Relaxed structures: Y4As3Te

In Y4As3Te, one Te atom in 6 was replaced by Cl, Se or I. All runs used one cell of 48 atoms, in which the atoms and the lattice relaxed.

Y4As3Te (P63/mmc), relaxed in r2SCAN:
{"group": "P6_3/mmc", "cell": {"a": 4.165, "c": 27.53}, "sites": [["As", "2a", 0, 0, 0], ["As", "4f", "1/3", "2/3", 0.1209], ["Te", "2d", "1/3", "2/3", 0.75], ["Y", "4e", 0, 0, 0.1752], ["Y", "4f", "1/3", "2/3", 0.5584]]}

Y4As3Te (P63/mmc), relaxed in PBEsol:
{"group": "P6_3/mmc", "cell": {"a": 4.114, "c": 27.137}, "sites": [["As", "2a", 0, 0, 0], ["As", "4f", "1/3", "2/3", 0.1206], ["Te", "2d", "1/3", "2/3", 0.75], ["Y", "4e", 0, 0, 0.1754], ["Y", "4f", "1/3", "2/3", 0.5585]]}

Cl substituting for Te in Y4As3Te (P63/mmc), 1 in 6, relaxed in r2SCAN:
{"group": "P-62m", "cell": {"a": 7.194, "c": 27.501}, "sites": [["As", "2e", 0, 0, 0.1296], ["As", "4h", "1/3", "2/3", 0.1295], ["As", "6i", 0, 0.3334, 0.2508], ["As", "6i", 0, 0.667, 0.372], ["Cl", "1b", 0, 0, 0.5], ["Te", "2d", "1/3", "2/3", 0.5], ["Te", "3f", 0, 0.6667, 0], ["Y", "2e", 0, 0, 0.3097], ["Y", "4h", "1/3", "2/3", 0.3094], ["Y", "6i", 0, 0.3334, 0.0748], ["Y", "6i", 0, 0.3359, 0.4255], ["Y", "6i", 0, 0.6667, 0.1922]]}

Cl substituting for Te in Y4As3Te (P63/mmc), 1 in 6, relaxed in PBEsol:
{"group": "P-62m", "cell": {"a": 7.105, "c": 27.115}, "sites": [["As", "2e", 0, 0, 0.1299], ["As", "4h", "1/3", "2/3", 0.1299], ["As", "6i", 0, 0.3333, 0.2509], ["As", "6i", 0, 0.6661, 0.3718], ["Cl", "1b", 0, 0, 0.5], ["Te", "2d", "1/3", "2/3", 0.5], ["Te", "3f", 0, 0.6667, 0], ["Y", "2e", 0, 0, 0.3098], ["Y", "4h", "1/3", "2/3", 0.3095], ["Y", "6i", 0, 0.3334, 0.0747], ["Y", "6i", 0, 0.3342, 0.4259], ["Y", "6i", 0, 0.6667, 0.1922]]}

Se substituting for Te in Y4As3Te (P63/mmc), 1 in 6, relaxed in r2SCAN:
{"group": "P-62m", "cell": {"a": 7.2, "c": 27.449}, "sites": [["As", "2e", 0, 0, 0.3703], ["As", "4h", "1/3", "2/3", 0.3703], ["As", "6i", 0, 0.3364, 0.1274], ["As", "6i", 0, 0.6669, 0.2488], ["Se", "1a", 0, 0, 0], ["Te", "2c", "1/3", "2/3", 0], ["Te", "3g", 0, 0.3334, 0.5], ["Y", "2e", 0, 0, 0.1901], ["Y", "4h", "1/3", "2/3", 0.1902], ["Y", "6i", 0, 0.3334, 0.3075], ["Y", "6i", 0, 0.6666, 0.4249], ["Y", "6i", 0, 0.6747, 0.0727]]}

Se substituting for Te in Y4As3Te (P63/mmc), 1 in 6, relaxed in PBEsol:
{"group": "P-62m", "cell": {"a": 7.112, "c": 27.066}, "sites": [["As", "2e", 0, 0, 0.37], ["As", "4h", "1/3", "2/3", 0.37], ["As", "6i", 0, 0.3369, 0.1277], ["As", "6i", 0, 0.667, 0.2488], ["Se", "1a", 0, 0, 0], ["Te", "2c", "1/3", "2/3", 0], ["Te", "3g", 0, 0.3334, 0.5], ["Y", "2e", 0, 0, 0.1899], ["Y", "4h", "1/3", "2/3", 0.1901], ["Y", "6i", 0, 0.3334, 0.3076], ["Y", "6i", 0, 0.6666, 0.4251], ["Y", "6i", 0, 0.675, 0.0725]]}

I substituting for Te in Y4As3Te (P63/mmc), 1 in 6, relaxed in r2SCAN:
{"group": "P-62m", "cell": {"a": 7.212, "c": 27.588}, "sites": [["As", "2e", 0, 0, 0.1289], ["As", "4h", "1/3", "2/3", 0.1288], ["As", "6i", 0, 0.3337, 0.2495], ["As", "6i", 0, 0.6703, 0.3701], ["I", "1b", 0, 0, 0.5], ["Te", "2d", "1/3", "2/3", 0.5], ["Te", "3f", 0, 0.6668, 0], ["Y", "2e", 0, 0, 0.308], ["Y", "4h", "1/3", "2/3", 0.308], ["Y", "6i", 0, 0.3334, 0.0745], ["Y", "6i", 0, 0.3428, 0.4234], ["Y", "6i", 0, 0.6668, 0.1913]]}

I substituting for Te in Y4As3Te (P63/mmc), 1 in 6, relaxed in PBEsol:
{"group": "P-62m", "cell": {"a": 7.122, "c": 27.192}, "sites": [["As", "2e", 0, 0, 0.1292], ["As", "4h", "1/3", "2/3", 0.1292], ["As", "6i", 0, 0.3338, 0.2496], ["As", "6i", 0, 0.6701, 0.3699], ["I", "1b", 0, 0, 0.5], ["Te", "2d", "1/3", "2/3", 0.5], ["Te", "3f", 0, 0.6668, 0], ["Y", "2e", 0, 0, 0.308], ["Y", "4h", "1/3", "2/3", 0.3082], ["Y", "6i", 0, 0.3334, 0.0744], ["Y", "6i", 0, 0.3418, 0.4238], ["Y", "6i", 0, 0.6668, 0.1913]]}
